Relaxed point defects in CdZn3Sn4N8 (C2)

Each is one defect in a periodic cell, named by the atoms that it adds and removes. Nearby atoms may have rearranged, and its site needn't be the most stable one. Unless it was free, the lattice is the bulk crystal's, which may come from another functional.

N in place of one Sn atom (Cd4N33Sn15Zn12, charge -3), loosely relaxed in r2SCAN+rVV10:
64
Lattice="0 9.6084 0 -10.713 0 0.0006 -4.2975 4.8042 8.5902" pbc="T T T"
Cd -0.037 9.603 0.019
Cd -5.418 2.405 0.061
Cd -10.727 4.787 0.073
N -1.772 1.311 0.582
N -1.751 6.115 0.597
N -7.052 8.53 0.576
N -7.121 3.65 0.727
Sn -3.244 4.811 1.14
Sn -8.565 7.201 1.078
Sn -3.228 9.559 1.138
Sn -8.621 2.378 1.206
N -4.87 5.913 1.743
N -10.195 8.255 1.702
N -4.819 1.102 1.775
N -10.221 3.529 1.82
Zn -1.113 7.192 2.217
Zn -6.467 9.59 2.192
Zn -11.807 2.377 2.281
Zn -6.486 4.779 2.254
N -2.652 3.615 2.717
N -8.023 6.04 2.685
N -2.715 8.347 2.741
N -8.048 10.734 2.769
Sn -9.716 9.564 3.243
Sn -4.215 2.382 3.289
Sn -4.321 7.174 3.277
Sn -9.61 4.797 3.352
N -11.413 10.561 3.509
N -5.829 3.565 3.758
N -11.291 5.994 3.771
N -5.946 8.385 3.759
Zn -7.475 2.409 4.265
Zn -7.521 7.169 4.282
Zn -12.832 4.759 4.368
Zn -12.826 9.589 4.375
N -8.695 3.808 4.8
N -9.12 8.343 4.845
N -3.757 6.014 4.887
N -3.711 10.761 4.878
N -10.336 11.82 5.25
Sn -5.334 9.585 5.339
Sn -5.384 4.797 5.366
Sn -10.776 7.2 5.387
N -12.553 3.697 5.949
N -6.975 6.042 5.896
N -6.945 10.781 5.861
N -9.805 11.083 5.943
N -12.324 8.439 6
Zn -8.413 9.496 6.283
Zn -8.581 4.815 6.427
Zn -13.876 11.999 6.436
Zn -13.904 7.228 6.471
N -10.207 5.931 6.909
N -4.844 8.337 6.901
N -4.9 13.104 6.889
Sn -11.869 4.791 7.451
Sn -6.47 7.213 7.495
Sn -6.512 12.007 7.484
Sn -11.652 9.702 7.623
N -7.997 8.547 7.998
N -13.364 10.863 8.027
N -8.072 13.253 8.039
N -13.353 6.145 8.082
Cd -9.81 11.851 8.468

N in place of one Sn atom (Cd4N33Sn15Zn12, charge +2, atomic moments summing to 0.7 μB), loosely relaxed in r2SCAN+rVV10:
64
Lattice="0 9.6084 0 -10.713 0 0.0006 -4.2975 4.8042 8.5902" pbc="T T T"
Cd -5.373 7.201 0.014
Cd -10.641 0.163 0.051
Cd -5.473 2.428 0.077
N -1.735 1.327 0.554
N -8.685 2.786 0.64
N -7.49 3.49 0.603
N -1.69 6.111 0.609
N -7.069 8.578 0.605
Sn -3.2 4.793 1.112
Sn -8.564 7.239 1.1
Sn -3.222 9.606 1.099
N -9.715 3.221 1.431
N -4.858 5.864 1.738
N -10.172 8.374 1.722
N -4.816 1.135 1.755
Zn -1.084 2.308 2.141
Zn -11.783 7.218 2.183
Zn -6.428 9.616 2.22
Zn -6.48 4.755 2.256
N -2.577 3.592 2.708
N -7.982 6.011 2.675
N -2.659 8.393 2.703
N -7.89 10.658 3.007
Sn -9.504 4.714 3.15
Sn -4.223 2.404 3.275
Sn -4.27 7.182 3.252
Sn -9.645 9.616 3.29
N -11.193 5.889 3.641
N -5.902 8.365 3.749
N -11.273 10.843 3.749
N -5.88 3.574 3.77
Zn -12.811 4.806 4.286
Zn -7.498 7.208 4.284
Zn -2.148 9.617 4.262
Zn -7.466 12.02 4.348
N -9.085 3.569 4.821
N -3.682 5.98 4.871
N -9.077 8.373 4.859
N -3.702 10.8 4.885
Sn -10.693 7.149 5.257
Sn -5.376 9.62 5.325
Sn -5.349 4.817 5.358
Sn -10.761 12.06 5.372
N -6.999 5.991 5.847
N -12.332 8.35 5.819
N -6.97 10.813 5.928
N -12.363 3.698 5.959
Zn -3.247 7.301 6.334
Zn -8.562 4.803 6.381
Zn -8.568 9.616 6.408
Zn -13.917 12.06 6.42
N -10.164 5.967 6.865
N -4.873 8.318 6.867
N -10.223 10.706 6.872
N -4.787 13.208 6.936
Sn -11.868 9.59 7.406
Sn -6.53 7.213 7.457
Sn -6.421 12.048 7.508
Sn -11.773 4.935 7.564
N -8.044 8.513 8.027
N -13.321 10.911 8.011
N -7.976 13.321 7.991
N -13.225 6.563 8.364
Cd -4.328 9.626 8.554

N in place of one Sn atom (Cd4N33Sn15Zn12, charge -2, atomic moments summing to 0.7 μB), loosely relaxed in r2SCAN+rVV10:
64
Lattice="0 9.6084 0 -10.713 0 0.0006 -4.2975 4.8042 8.5902" pbc="T T T"
Cd -5.369 2.408 0.033
Cd -10.671 4.736 0.049
Cd -10.507 0.248 0.09
N -7.39 3.477 0.435
N -8.165 2.391 0.546
N -1.688 1.33 0.577
N -1.681 6.136 0.636
N -7.043 8.528 0.592
Sn -3.176 4.803 1.126
Sn -8.568 7.216 1.106
Sn -3.19 9.62 1.108
N -4.819 1.113 1.741
N -10.24 3.497 1.736
N -4.877 5.835 1.73
N -10.159 8.372 1.737
Zn -11.769 2.423 2.202
Zn -6.534 4.709 2.22
Zn -11.764 7.224 2.22
Zn -6.49 9.632 2.207
N -2.693 3.589 2.737
N -8.028 5.966 2.683
N -2.682 8.38 2.69
N -7.875 10.645 3.054
Sn -9.659 4.719 3.186
Sn -4.286 7.162 3.243
Sn -4.309 2.409 3.267
Sn -9.557 9.65 3.291
N -5.906 8.33 3.738
N -11.286 10.771 3.742
N -5.94 3.592 3.792
N -11.267 5.984 3.753
Zn -2.175 9.639 4.217
Zn -12.84 4.804 4.284
Zn -7.523 7.191 4.279
Zn -7.541 12.018 4.336
N -9.094 3.615 4.881
N -3.702 5.989 4.88
N -9.091 8.337 4.896
N -3.763 10.799 4.857
Sn -10.732 7.185 5.332
Sn -5.44 9.623 5.299
Sn -10.732 12.019 5.304
Sn -5.361 4.82 5.37
N -12.352 8.438 5.737
N -12.351 3.608 5.873
N -6.995 6.004 5.878
N -6.963 10.85 5.985
Zn -3.204 7.332 6.336
Zn -8.566 4.811 6.41
Zn -8.553 9.622 6.392
Zn -3.22 12.044 6.395
N -4.857 8.35 6.832
N -10.206 10.72 6.846
N -10.2 5.928 6.898
N -4.76 13.246 6.963
Sn -11.876 9.61 7.365
Sn -11.834 4.829 7.504
Sn -6.462 7.225 7.474
Sn -6.377 12.06 7.547
N -7.978 8.53 8.019
N -13.326 10.944 7.979
N -7.948 13.333 8.009
N -13.081 6.611 8.095
Cd -9.644 11.995 8.589

Cd in place of one N atom (Cd5N31Sn16Zn12, charge +1), loosely relaxed in r2SCAN+rVV10:
64
Lattice="0 9.6084 0 -10.713 0 0.0006 -4.2975 4.8042 8.5902" pbc="T T T"
Cd -5.341 2.399 0.046
Cd -10.743 4.734 0.077
N -1.675 1.328 0.608
N -7.012 3.748 0.625
N -1.713 6.121 0.574
N -7.043 8.571 0.63
Sn -3.245 4.806 1.032
Sn -8.486 7.181 1.114
Sn -3.166 9.621 1.123
Sn -8.547 2.508 1.228
N -4.828 5.949 1.686
N -10.129 8.261 1.658
N -4.781 1.112 1.769
N -10.193 3.572 1.842
Zn -11.775 7.255 2.128
Zn -11.768 2.375 2.228
Zn -6.413 4.822 2.205
Zn -6.429 9.646 2.203
N -2.65 3.629 2.703
N -7.979 5.99 2.737
N -2.66 8.386 2.714
N -7.982 10.814 2.741
Sn -4.336 7.259 3.197
Sn -9.541 9.511 3.185
Sn -4.262 2.399 3.265
Sn -9.583 4.818 3.337
N -11.192 10.613 3.612
N -5.888 3.579 3.737
N -11.204 6.06 3.733
N -5.97 8.387 3.733
Zn -2.229 5.261 3.789
Zn -7.496 7.165 4.315
Zn -12.802 9.576 4.28
Zn -7.453 11.999 4.301
N -3.751 6.039 4.813
N -9.046 8.347 4.835
N -8.995 3.559 4.873
N -3.72 10.743 4.855
Sn -10.607 11.838 5.205
Sn -5.374 4.8 5.318
Sn -5.419 9.563 5.316
Sn -10.702 7.226 5.376
Cd -12.843 3.56 5.612
N -6.969 5.977 5.886
N -12.334 8.399 5.874
N -6.98 10.799 5.874
Zn -8.577 4.81 6.418
Zn -13.907 7.235 6.413
Zn -8.513 9.552 6.37
Zn -3.667 11.541 6.671
N -10.103 10.653 6.846
N -10.177 5.942 6.899
N -4.831 8.333 6.855
N -4.851 13.104 6.866
Sn -6.422 7.178 7.485
Sn -11.739 9.573 7.475
Sn -6.532 12.02 7.484
Sn -11.899 4.984 7.615
N -7.935 8.479 7.968
N -13.263 10.846 8.047
N -7.969 13.363 8.023
N -13.382 6.329 8.137
Cd -9.702 12.056 8.52
Cd -14.967 4.836 8.584

Cd in place of one N atom (Cd5N31Sn16Zn12, charge -1), loosely relaxed in r2SCAN+rVV10:
64
Lattice="0 9.6084 0 -10.713 0 0.0006 -4.2975 4.8042 8.5902" pbc="T T T"
Cd -5.307 2.377 0.016
Cd -10.694 9.56 0.06
N -1.664 1.382 0.52
N -7.025 3.681 0.584
N -1.716 6.118 0.567
N -7.036 8.533 0.59
Sn -3.312 4.891 1.021
Sn -8.442 7.088 1.043
Sn -8.533 2.395 1.146
Sn -3.115 9.626 1.173
N -10.072 8.114 1.637
N -4.766 1.097 1.744
Zn -1.217 2.913 1.722
N -10.129 3.583 1.709
N -4.94 5.942 1.678
Zn -6.439 4.716 2.204
Zn -11.767 7.159 2.181
Zn -6.387 9.595 2.168
N -2.732 3.745 2.665
N -7.971 5.931 2.697
N -2.699 8.278 2.745
N -7.932 10.778 2.706
Sn -4.365 7.121 3.243
Sn -9.503 9.432 3.175
Sn -4.212 2.379 3.252
Sn -9.602 4.806 3.292
Cd -11.807 10.674 3.316
N -5.881 3.521 3.743
N -11.263 5.961 3.747
N -5.951 8.371 3.726
Zn -7.521 2.399 4.279
Zn -12.864 4.831 4.317
Zn -7.471 7.124 4.259
Zn -2.632 9.187 4.547
N -9.047 3.606 4.885
N -3.758 5.973 4.86
N -8.993 8.296 4.862
N -3.793 10.759 4.898
Sn -5.361 4.745 5.335
Sn -10.675 7.171 5.322
Sn -5.496 9.618 5.319
Sn -10.794 12.097 5.334
N -6.977 5.939 5.814
N -12.313 8.31 5.925
N -7.048 10.841 5.877
N -12.401 3.716 5.958
Zn -8.598 9.623 6.349
Zn -8.545 4.807 6.425
Zn -3.251 7.145 6.443
Zn -13.881 12.021 6.405
N -4.85 8.334 6.804
N -10.169 10.758 6.841
N -10.173 5.916 6.876
N -4.809 13.103 6.871
Sn -6.488 7.201 7.374
Sn -11.823 4.863 7.53
Sn -11.721 9.572 7.468
Sn -6.452 12.029 7.471
N -7.97 8.54 7.941
N -13.241 10.857 7.928
N -7.891 13.384 8.042
N -13.344 6.15 8.053
Cd -4.283 9.665 8.499
Cd -9.621 12.088 8.527

Cd in place of one N atom (Cd5N31Sn16Zn12, charge +2, atomic moments summing to 0.7 μB), loosely relaxed in r2SCAN+rVV10:
64
Lattice="0 9.6084 0 -10.713 0 0.0006 -4.2975 4.8042 8.5902" pbc="T T T"
Cd -5.332 2.404 0.039
Cd -10.748 4.729 0.079
N -1.677 1.329 0.611
N -7.021 3.728 0.614
N -1.708 6.124 0.577
N -7.037 8.551 0.638
Sn -3.238 4.805 1.038
Sn -8.511 7.192 1.132
Sn -3.169 9.62 1.124
Sn -8.545 2.467 1.189
N -4.824 5.933 1.708
N -10.143 8.299 1.677
N -4.792 1.107 1.76
N -10.181 3.536 1.821
Zn -1.065 7.266 2.125
Zn -11.78 2.382 2.221
Zn -6.428 4.817 2.191
Zn -6.43 9.642 2.221
N -2.652 3.623 2.72
N -7.981 5.995 2.736
N -2.659 8.392 2.722
N -7.995 10.808 2.734
Sn -4.328 7.253 3.209
Sn -9.568 9.541 3.209
Sn -4.281 2.399 3.255
Sn -9.581 4.813 3.305
N -5.905 3.581 3.728
N -11.193 6.059 3.72
N -5.962 8.382 3.738
N -11.225 10.677 3.672
Zn -2.218 5.278 3.764
Zn -7.503 7.174 4.313
Zn -12.823 9.579 4.291
Zn -7.449 11.994 4.289
N -3.735 6.014 4.823
N -9.052 8.367 4.841
N -9.002 3.572 4.865
N -3.719 10.763 4.858
Sn -5.388 4.803 5.307
Sn -5.416 9.564 5.321
Sn -10.556 11.858 5.251
Sn -10.702 7.233 5.358
Cd -12.916 3.56 5.566
N -6.97 5.986 5.883
N -12.332 8.401 5.873
N -6.98 10.805 5.871
Zn -8.557 4.814 6.413
Zn -13.903 7.233 6.403
Zn -8.508 9.56 6.377
Zn -3.679 11.526 6.689
N -10.163 5.939 6.875
N -4.821 8.328 6.854
N -10.117 10.666 6.869
N -4.836 13.112 6.853
Sn -6.419 7.18 7.485
Sn -11.756 9.571 7.482
Sn -6.523 12.023 7.483
Sn -11.811 4.953 7.629
N -7.933 8.485 7.97
N -7.965 13.363 8.017
N -13.342 6.254 8.078
N -13.269 10.853 8.063
Cd -14.981 4.835 8.58
Cd -9.676 12.042 8.559

Cd in place of one Sn atom (Cd5N32Sn15Zn12, charge -2), relaxed in r2SCAN+rVV10:
64
Lattice="0 9.6084 0 -10.713 0 0.0006 -4.2975 4.8042 8.5902" pbc="T T T"
Cd -5.362 2.409 0.009
Cd -10.707 4.819 0.013
Cd -10.709 9.592 0.001
N -1.692 1.321 0.581
N -7.078 3.696 0.614
N -1.719 6.128 0.573
N -7.053 8.557 0.58
Sn -8.58 2.402 1.145
Sn -3.21 4.806 1.106
Sn -8.532 7.205 1.089
Sn -3.185 9.611 1.12
N -4.804 1.119 1.748
N -4.831 5.918 1.73
N -10.161 8.285 1.715
N -10.19 3.54 1.753
Zn -11.791 2.389 2.224
Zn -6.451 4.792 2.188
Zn -11.801 7.2 2.181
Zn -6.453 9.623 2.185
N -2.65 3.611 2.71
N -7.997 6.013 2.693
N -2.68 8.372 2.707
N -8.026 10.787 2.73
Sn -4.295 7.199 3.249
Sn -4.24 2.399 3.27
Sn -9.603 4.799 3.295
Sn -9.67 9.603 3.256
N -11.34 10.68 3.624
N -5.888 3.568 3.729
N -11.278 5.985 3.729
N -5.928 8.396 3.731
Zn -7.515 2.409 4.289
Zn -12.858 4.808 4.31
Zn -7.502 7.2 4.277
Zn -12.844 9.593 4.29
N -8.939 3.666 4.83
N -3.753 6.002 4.847
N -9.076 8.362 4.83
N -3.722 10.775 4.856
Sn -5.379 4.795 5.324
Sn -10.734 7.204 5.323
Sn -5.372 9.609 5.324
Cd -10.741 12.025 5.325
N -12.492 3.698 5.903
N -6.966 6.025 5.865
N -12.356 8.383 5.874
N -6.991 10.788 5.86
Zn -8.56 4.821 6.38
Zn -3.205 7.204 6.406
Zn -8.566 9.584 6.392
Zn -13.906 12.027 6.402
N -10.192 5.937 6.862
N -4.823 8.339 6.856
N -10.129 10.614 6.948
N -4.871 13.115 6.854
Sn -11.841 4.817 7.451
Sn -6.432 7.205 7.475
Sn -11.777 9.6 7.476
Sn -6.494 12.012 7.461
N -13.331 6.149 8.029
N -7.931 8.503 8.005
N -13.301 10.913 7.991
N -7.963 13.355 8.005
Cd -9.676 12.015 8.544

Cd in place of one Sn atom (Cd5N32Sn15Zn12, charge -1, atomic moments summing to 0.8 μB), relaxed in r2SCAN+rVV10:
64
Lattice="0 9.6084 0 -10.713 0 0.0006 -4.2975 4.8042 8.5902" pbc="T T T"
Cd -5.364 2.407 0.007
Cd -10.714 4.811 0.006
N -1.695 1.316 0.579
N -7.072 3.702 0.615
N -1.717 6.127 0.577
N -7.056 8.547 0.583
Sn -8.576 2.406 1.14
Sn -3.209 4.803 1.109
Sn -8.541 7.205 1.092
Sn -3.192 9.609 1.113
N -4.808 1.115 1.745
N -10.194 3.533 1.75
N -4.825 5.924 1.736
N -10.169 8.293 1.721
Zn -11.8 2.389 2.211
Zn -6.449 4.801 2.187
Zn -11.802 7.199 2.181
Zn -6.452 9.619 2.184
N -2.653 3.606 2.713
N -8 6.013 2.699
N -2.663 8.388 2.713
N -8.019 10.793 2.729
Sn -4.246 2.396 3.266
Sn -9.617 4.808 3.274
Sn -4.286 7.205 3.256
Sn -9.649 9.597 3.257
N -11.33 10.69 3.626
N -5.892 3.575 3.725
N -11.283 5.986 3.732
N -5.926 8.393 3.732
Zn -7.503 2.411 4.285
Zn -12.86 4.803 4.31
Zn -7.5 7.203 4.277
Zn -12.846 9.6 4.301
N -8.939 3.661 4.817
N -3.745 6.003 4.849
N -9.074 8.363 4.838
N -3.718 10.775 4.856
Sn -5.371 4.795 5.324
Sn -10.733 7.203 5.326
Sn -5.374 9.609 5.326
Cd -10.745 12.029 5.338
N -12.481 3.691 5.902
N -6.979 6.01 5.857
N -12.352 8.392 5.875
N -6.99 10.794 5.858
Zn -8.567 4.815 6.389
Zn -13.916 7.206 6.407
Zn -8.562 9.59 6.395
Zn -13.91 12.023 6.404
N -10.192 5.926 6.859
N -4.829 8.327 6.85
N -10.132 10.619 6.938
N -4.864 13.115 6.853
Sn -11.843 4.814 7.46
Sn -6.441 7.202 7.474
Sn -11.782 9.605 7.483
Sn -6.486 12.009 7.464
N -13.327 6.151 8.027
N -7.936 8.505 8.004
N -13.31 10.914 7.992
N -7.964 13.347 8
Cd -9.676 12.013 8.553
Cd -15.005 14.399 8.586

Zn in place of one N atom (Cd4N31Sn16Zn13, charge +3), loosely relaxed in r2SCAN+rVV10:
64
Lattice="0 9.6084 0 -10.713 0 0.0006 -4.2975 4.8042 8.5902" pbc="T T T"
Cd -10.691 0.26 0.022
Cd -5.334 7.145 0
N -1.59 6.163 0.487
N -1.738 1.353 0.607
N -7.011 3.733 0.585
N -6.995 8.51 0.599
Sn -8.48 2.39 1.125
Sn -3.116 4.799 1.106
Sn -3.196 9.589 1.1
Sn -8.359 7.152 1.233
N -4.818 1.103 1.7
N -10.119 3.497 1.748
N -4.744 5.892 1.73
N -10.141 8.261 1.68
Zn -11.782 2.404 2.208
Zn -6.367 4.768 2.203
Zn -6.399 9.592 2.215
Zn -11.85 7.198 2.309
N -2.621 3.593 2.718
N -2.665 8.39 2.713
N -7.986 10.757 2.698
N -7.939 5.942 2.808
Sn -4.263 2.395 3.194
Sn -9.609 9.592 3.243
Sn -9.607 4.779 3.287
Sn -4.257 7.173 3.269
N -5.904 8.348 3.739
N -11.257 10.757 3.713
N -5.894 3.547 3.765
N -11.267 5.952 3.751
Zn -7.495 2.38 4.245
Zn -12.839 4.782 4.294
Zn -12.84 9.596 4.265
Zn -7.465 7.197 4.355
N -9.087 8.348 4.81
N -3.721 10.762 4.792
N -9.057 3.545 4.857
N -3.705 5.937 4.859
Sn -5.359 4.788 5.334
Sn -10.73 7.192 5.334
Sn -5.365 9.592 5.301
Sn -10.701 11.972 5.309
N -12.359 8.402 5.846
N -7.032 10.742 5.789
N -12.311 3.556 5.894
N -6.962 5.967 5.901
Zn -3.222 12.124 6.083
Zn -8.567 4.811 6.377
Zn -13.887 7.18 6.358
Zn -8.58 9.55 6.37
N -10.175 5.913 6.845
N -4.805 8.297 6.815
N -10.215 10.686 6.85
N -4.841 13.055 6.931
Sn -6.636 11.977 7.354
Sn -11.77 4.786 7.484
Sn -6.452 7.212 7.469
Sn -11.821 9.573 7.471
N -13.23 6.152 7.982
N -7.913 8.563 7.988
N -7.995 13.337 7.985
Cd -9.601 7.213 8.553
Cd -14.906 9.423 8.553
Zn -14.893 12.024 8.554

Zn in place of one N atom (Cd4N31Sn16Zn13, charge -1), relaxed in r2SCAN+rVV10:
64
Lattice="0 9.6084 0 -10.713 0 0.0006 -4.2975 4.8042 8.5902" pbc="T T T"
Cd -0.023 4.777 0.044
Cd -5.342 2.402 0.056
N -1.671 1.308 0.586
N -7.019 3.761 0.625
N -1.722 6.13 0.567
N -7.028 8.573 0.685
Sn -3.246 4.802 1.004
Sn -8.49 7.192 1.121
Sn -3.184 9.631 1.121
Sn -8.542 2.491 1.197
N -4.824 5.946 1.693
N -10.143 8.26 1.682
N -4.771 1.145 1.8
N -10.184 3.573 1.798
Zn -1.081 7.229 2.145
Zn -11.769 2.381 2.197
Zn -6.404 4.815 2.222
Zn -6.417 9.673 2.229
N -2.637 3.626 2.61
N -7.996 5.975 2.728
N -2.655 8.395 2.699
N -7.994 10.832 2.744
Sn -4.33 7.268 3.2
Sn -9.56 9.536 3.197
Sn -4.194 2.427 3.317
Sn -9.611 4.811 3.324
N -11.2 10.662 3.636
N -11.26 6.019 3.743
N -5.989 8.384 3.734
N -5.871 3.575 3.75
Zn -2.256 5.08 3.934
Zn -7.497 7.151 4.308
Zn -12.806 9.578 4.275
Zn -7.454 12.014 4.305
N -3.751 6.082 4.81
N -9.061 8.34 4.815
N -3.744 10.683 4.848
N -9.022 3.557 4.862
Sn -5.314 4.793 5.327
Sn -5.427 9.547 5.327
Sn -10.693 11.907 5.264
Sn -10.713 7.207 5.365
Zn -12.762 3.584 5.693
N -6.955 5.955 5.869
N -12.329 8.403 5.873
N -6.989 10.801 5.871
Zn -8.531 9.558 6.35
Zn -8.578 4.81 6.403
Zn -13.9 7.231 6.418
Zn -3.595 11.655 6.567
N -10.112 10.658 6.843
N -10.165 5.954 6.901
N -4.835 8.321 6.872
N -4.885 13.111 6.897
Sn -6.437 7.165 7.471
Sn -11.747 9.588 7.473
Sn -6.546 12.029 7.486
Sn -11.859 4.885 7.572
N -7.949 8.475 7.929
N -13.267 10.894 8.012
N -7.998 13.367 8.023
N -13.323 6.281 8.106
Cd -9.715 12.045 8.534
Cd -14.947 4.828 8.584

Zn in place of one N atom (Cd4N31Sn16Zn13, charge +2, atomic moments summing to 0.7 μB), loosely relaxed in r2SCAN+rVV10:
64
Lattice="0 9.6084 0 -10.713 0 0.0006 -4.2975 4.8042 8.5902" pbc="T T T"
Cd -10.689 0.246 0.04
Cd -5.36 7.129 0.001
N -1.593 6.166 0.491
N -1.742 1.355 0.604
N -6.99 3.723 0.57
N -7.005 8.503 0.611
Sn -8.454 2.392 1.122
Sn -3.109 4.804 1.106
Sn -3.198 9.586 1.1
Sn -8.438 7.18 1.215
N -4.817 1.099 1.698
N -10.11 3.486 1.738
N -4.738 5.891 1.731
N -10.189 8.34 1.738
Zn -11.774 2.403 2.208
Zn -6.374 4.77 2.178
Zn -6.404 9.586 2.214
Zn -11.839 7.211 2.317
N -2.62 3.592 2.716
N -2.672 8.391 2.714
N -7.983 10.763 2.708
N -7.941 5.956 2.778
Sn -4.262 2.392 3.19
Sn -9.59 4.773 3.27
Sn -4.255 7.17 3.271
Sn -9.616 9.617 3.277
N -11.252 5.931 3.737
N -5.898 8.347 3.739
N -11.268 10.786 3.736
N -5.892 3.553 3.754
Zn -7.487 2.382 4.248
Zn -12.831 4.78 4.295
Zn -7.464 7.194 4.333
Zn -12.832 9.588 4.277
N -9.069 8.345 4.822
N -3.719 10.767 4.796
N -9.052 3.547 4.854
N -3.703 5.931 4.857
Sn -5.364 4.79 5.329
Sn -10.709 7.172 5.322
Sn -5.362 9.59 5.3
Sn -10.695 11.975 5.336
N -12.326 8.35 5.803
N -7.026 10.741 5.794
N -12.313 3.562 5.905
N -6.966 5.972 5.895
Zn -3.223 12.124 6.105
Zn -8.562 4.806 6.379
Zn -13.866 7.179 6.355
Zn -8.595 9.555 6.38
N -10.169 5.898 6.847
N -4.799 8.289 6.806
N -10.213 10.67 6.852
N -4.859 13.066 6.924
Sn -11.899 9.586 7.447
Sn -6.639 11.978 7.364
Sn -11.768 4.785 7.5
Sn -6.448 7.213 7.463
N -13.234 6.147 7.988
N -7.902 8.563 7.99
N -8.009 13.33 7.991
Cd -9.601 7.219 8.546
Cd -14.874 9.42 8.54
Zn -14.888 12.015 8.551

Sn in place of one N atom (Cd4N31Sn17Zn12, charge +1), loosely relaxed in r2SCAN+rVV10:
64
Lattice="0 9.6084 0 -10.713 0 0.0006 -4.2975 4.8042 8.5902" pbc="T T T"
Cd -10.728 4.793 0.045
Cd -5.332 2.447 0.074
N -1.662 1.298 0.603
N -7.04 3.77 0.618
N -1.721 6.135 0.56
N -7.017 8.554 0.724
Sn -3.244 4.807 0.994
Sn -8.504 7.191 1.125
Sn -3.184 9.626 1.117
Sn -8.556 2.494 1.19
N -4.818 5.932 1.706
N -10.155 8.256 1.685
N -4.781 1.134 1.778
N -10.192 3.579 1.79
Zn -1.09 7.233 2.142
Zn -11.768 2.382 2.206
Zn -6.41 4.815 2.216
Zn -6.417 9.678 2.254
N -2.652 3.617 2.594
N -7.999 5.974 2.722
N -2.658 8.396 2.705
N -8.002 10.832 2.733
Sn -4.34 7.277 3.192
Sn -9.566 9.534 3.189
Sn -4.216 2.408 3.289
Sn -9.603 4.809 3.314
N -5.859 3.58 3.739
N -5.997 8.371 3.729
N -11.194 10.682 3.668
Zn -2.308 5.173 3.802
N -11.259 5.997 3.767
Zn -7.417 2.397 4.28
Zn -7.506 7.146 4.304
Zn -12.812 9.581 4.279
N -3.771 6.089 4.805
N -9.064 8.338 4.806
N -3.772 10.665 4.832
N -8.961 3.578 4.853
Sn -5.346 4.803 5.32
Sn -5.448 9.521 5.327
Sn -10.505 11.847 5.273
Sn -10.713 7.22 5.365
Sn -12.749 3.559 5.718
N -6.955 5.978 5.877
N -12.333 8.405 5.87
N -6.998 10.793 5.862
Zn -8.511 9.515 6.349
Zn -8.557 4.831 6.405
Zn -13.895 7.226 6.415
Zn -3.76 11.574 6.588
N -10.122 5.991 6.906
N -4.819 8.323 6.881
N -10.074 10.624 6.881
N -4.938 13.118 6.904
Sn -6.413 7.16 7.49
Sn -11.753 9.588 7.463
Sn -6.592 12.026 7.484
Sn -11.741 4.963 7.695
N -7.926 8.471 7.938
N -13.242 10.959 7.956
N -8.03 13.369 8.025
N -13.315 6.254 8.1
Cd -14.952 4.816 8.583
Cd -9.716 12.025 8.565

Sn in place of one N atom (Cd4N31Sn17Zn12, charge +3), loosely relaxed in r2SCAN+rVV10:
64
Lattice="0 9.6084 0 -10.713 0 0.0006 -4.2975 4.8042 8.5902" pbc="T T T"
Cd -10.71 4.786 0.085
Cd -5.391 7.202 0.135
Cd -10.717 9.618 0.072
N -1.712 1.307 0.619
N -7.081 3.781 0.554
N -1.663 6.122 0.65
N -7.099 8.508 0.662
Sn -8.498 2.397 1.135
Sn -3.19 4.815 1.147
Sn -3.225 9.616 1.142
Sn -8.739 7.321 1.188
N -4.9 1.088 1.69
N -10.113 3.53 1.751
N -4.798 5.891 1.813
N -10.297 8.467 1.92
Zn -11.677 2.38 2.069
Zn -6.508 4.888 2.159
Zn -6.494 9.575 2.244
Zn -11.829 7.237 2.255
N -8.055 6.067 2.729
N -2.709 8.404 2.743
N -2.728 3.557 2.783
N -8.01 10.831 2.779
Sn -4.52 2.419 3.167
Sn -9.583 4.786 3.296
Sn -4.307 7.209 3.309
Sn -9.613 9.667 3.39
N -6.021 3.654 3.746
N -11.246 5.929 3.746
N -5.918 8.408 3.793
N -11.249 10.907 3.905
Zn -2.198 5.041 4.22
Zn -12.816 2.481 4.325
Zn -7.477 7.205 4.334
Zn -12.819 9.445 4.316
Zn -7.481 12.002 4.344
N -8.979 3.636 4.916
N -3.754 5.989 4.91
N -9.041 8.381 4.916
N -3.708 10.88 4.867
Sn -10.647 7.134 5.327
Sn -5.359 4.768 5.363
Sn -5.367 9.61 5.371
Sn -10.429 11.993 5.564
N -12.286 8.248 5.801
N -6.928 6.009 5.919
N -6.97 10.802 5.911
N -12.298 3.405 6.068
Zn -13.879 7.187 6.44
Zn -8.48 4.844 6.475
Zn -8.488 9.541 6.473
N -10.157 5.869 6.875
N -4.758 8.36 6.9
N -4.801 13.059 6.913
N -10.095 10.627 7.008
Sn -13.811 11.739 6.956
Sn -11.869 9.554 7.357
Sn -6.391 7.214 7.507
Sn -6.492 11.991 7.539
Sn -11.773 4.837 7.575
N -13.311 6.11 8.043
N -7.887 8.501 8.071
N -7.971 13.31 8.05
Cd -9.658 7.261 8.548
